Relaxed crystal structures

PtSi3 (I4mm), relaxed in r2SCAN:
{"group": "I4mm", "cell": {"a": 3.802, "c": 10.745}, "sites": [["Pt", "2a", 0, 0, 0], ["Si", "2a", 0, 0, 0.2225], ["Si", "4b", 0, 0.5, 0.3692]]}

PtSi3 (R-3m), relaxed in r2SCAN:
{"group": "R-3m", "cell": {"a": 4.016, "c": 30.857}, "sites": [["Pt", "6c", 0, 0, 0.3836], ["Si", "6c", 0, 0, 0.3038], ["Si", "6c", 0, 0, 0.079], ["Si", "6c", 0, 0, 0.1553]]}

Pt2Si3 (P63/mmc), no spin, relaxed in r2SCAN:
{"group": "P6_3/mmc", "cell": {"a": 3.91, "c": 12.012}, "sites": [["Pt", "4f", "1/3", "2/3", 0.1369], ["Si", "2b", 0, 0, 0.25], ["Si", "4f", "1/3", "2/3", 0.9351]]}

PtSi3 (R-3m), relaxed in r2SCAN:
{"group": "R-3m", "cell": {"a": 3.818, "c": 68.27}, "sites": [["Pt", "6c", 0, 0, 0.3087], ["Pt", "6c", 0, 0, 0.2688], ["Si", "6c", 0, 0, 0.3444], ["Si", "6c", 0, 0, 0.0463], ["Si", "6c", 0, 0, 0.4138], ["Si", "6c", 0, 0, 0.4481], ["Si", "6c", 0, 0, 0.1263], ["Si", "6c", 0, 0, 0.1608]]}

PtSi3 (P-3m1), relaxed in r2SCAN:
{"group": "P-3m1", "cell": {"a": 3.876, "c": 108.501}, "sites": [["Pt", "2d", "2/3", "1/3", 0.0153], ["Pt", "2d", "2/3", "1/3", 0.0403], ["Pt", "2d", "1/3", "2/3", 0.0709], ["Pt", "2d", "1/3", "2/3", 0.096], ["Pt", "2d", "2/3", "1/3", 0.1266], ["Pt", "2d", "2/3", "1/3", 0.1516], ["Pt", "2d", "1/3", "2/3", 0.1822], ["Pt", "2d", "1/3", "2/3", 0.2072], ["Pt", "2d", "2/3", "1/3", 0.2379], ["Pt", "2d", "2/3", "1/3", 0.2628], ["Si", "2d", "1/3", "2/3", 0.0071], ["Si", "2c", 0, 0, 0.0279], ["Si", "2d", "1/3", "2/3", 0.0485], ["Si", "2d", "2/3", "1/3", 0.0627], ["Si", "2c", 0, 0, 0.0834], ["Si", "2d", "2/3", "1/3", 0.1042], ["Si", "2d", "1/3", "2/3", 0.1183], ["Si", "2c", 0, 0, 0.139], ["Si", "2d", "1/3", "2/3", 0.1598], ["Si", "2d", "2/3", "1/3", 0.174], ["Si", "2c", 0, 0, 0.1948], ["Si", "2d", "2/3", "1/3", 0.2157], ["Si", "2d", "1/3", "2/3", 0.2297], ["Si", "2c", 0, 0, 0.2519], ["Si", "2d", "1/3", "2/3", 0.2725], ["Si", "2d", "1/3", "2/3", 0.2941], ["Si", "2c", 0, 0, 0.3012], ["Si", "2c", 0, 0, 0.3229], ["Si", "2d", "2/3", "1/3", 0.33], ["Si", "2d", "2/3", "1/3", 0.3518], ["Si", "2d", "1/3", "2/3", 0.3589], ["Si", "2d", "1/3", "2/3", 0.3807], ["Si", "2c", 0, 0, 0.3878], ["Si", "2c", 0, 0, 0.4095], ["Si", "2d", "2/3", "1/3", 0.4167], ["Si", "2d", "2/3", "1/3", 0.4386], ["Si", "2c", 0, 0, 0.4458], ["Si", "2c", 0, 0, 0.4675], ["Si", "2d", "1/3", "2/3", 0.4747], ["Si", "2d", "1/3", "2/3", 0.4964]]}

PtSi3 (P4/mbm), relaxed in r2SCAN:
{"group": "P4/mbm", "cell": {"a": 5.785, "c": 7.397}, "sites": [["Pt", "4e", 0, 0, 0.193], ["Si", "4g", 0.1485, 0.6485, 0], ["Si", "8k", 0.3525, 0.8525, 0.3386]]}

PtSi3 (P-3m1), relaxed in r2SCAN:
{"group": "P-3m1", "cell": {"a": 3.884, "c": 96.985}, "sites": [["Pt", "2d", "2/3", "1/3", 0.0171], ["Pt", "2d", "2/3", "1/3", 0.0451], ["Pt", "2d", "1/3", "2/3", 0.0792], ["Pt", "2d", "1/3", "2/3", 0.1073], ["Pt", "2d", "2/3", "1/3", 0.1414], ["Pt", "2d", "2/3", "1/3", 0.1694], ["Pt", "2d", "1/3", "2/3", 0.2035], ["Pt", "2d", "1/3", "2/3", 0.2315], ["Pt", "2d", "2/3", "1/3", 0.2665], ["Si", "2d", "1/3", "2/3", 0.008], ["Si", "2c", 0, 0, 0.0311], ["Si", "2d", "1/3", "2/3", 0.0542], ["Si", "2d", "2/3", "1/3", 0.0701], ["Si", "2c", 0, 0, 0.0933], ["Si", "2d", "2/3", "1/3", 0.1164], ["Si", "2d", "1/3", "2/3", 0.1323], ["Si", "2c", 0, 0, 0.1554], ["Si", "2d", "1/3", "2/3", 0.1786], ["Si", "2d", "2/3", "1/3", 0.1945], ["Si", "2c", 0, 0, 0.2179], ["Si", "2d", "2/3", "1/3", 0.2414], ["Si", "2d", "1/3", "2/3", 0.2572], ["Si", "2c", 0, 0, 0.278], ["Si", "2c", 0, 0, 0.3021], ["Si", "2d", "1/3", "2/3", 0.31], ["Si", "2d", "1/3", "2/3", 0.3343], ["Si", "2d", "2/3", "1/3", 0.3423], ["Si", "2d", "2/3", "1/3", 0.3666], ["Si", "2c", 0, 0, 0.3746], ["Si", "2c", 0, 0, 0.3989], ["Si", "2d", "1/3", "2/3", 0.4069], ["Si", "2d", "1/3", "2/3", 0.4314], ["Si", "2c", 0, 0, 0.4394], ["Si", "2c", 0, 0, 0.4637], ["Si", "2d", "2/3", "1/3", 0.4717], ["Si", "2d", "2/3", "1/3", 0.496]]}

PtSi3 (Im-3), relaxed in r2SCAN:
{"group": "Im-3", "cell": {"a": 8.349}, "sites": [["Pt", "8c", 0.25, 0.25, 0.25], ["Si", "24g", 0, 0.3539, 0.1441]]}

PtSi2 (Fm-3m), no spin, relaxed in r2SCAN:
{"group": "Fm-3m", "cell": {"a": 5.765}, "sites": [["Pt", "4a", 0, 0, 0], ["Si", "8c", 0.25, 0.25, 0.25]]}

PtSi3 (R-3m), relaxed in r2SCAN:
{"group": "R-3m", "cell": {"a": 3.906, "c": 127.547}, "sites": [["Pt", "6c", 0, 0, 0.0878], ["Pt", "6c", 0, 0, 0.2991], ["Pt", "6c", 0, 0, 0.3204], ["Pt", "6c", 0, 0, 0.394], ["Si", "6c", 0, 0, 0.0235], ["Si", "6c", 0, 0, 0.0688], ["Si", "6c", 0, 0, 0.1452], ["Si", "6c", 0, 0, 0.1637], ["Si", "6c", 0, 0, 0.2186], ["Si", "6c", 0, 0, 0.237], ["Si", "6c", 0, 0, 0.2801], ["Si", "6c", 0, 0, 0.3395], ["Si", "6c", 0, 0, 0.3745], ["Si", "6c", 0, 0, 0.4145], ["Si", "6c", 0, 0, 0.454], ["Si", "6c", 0, 0, 0.4725]]}
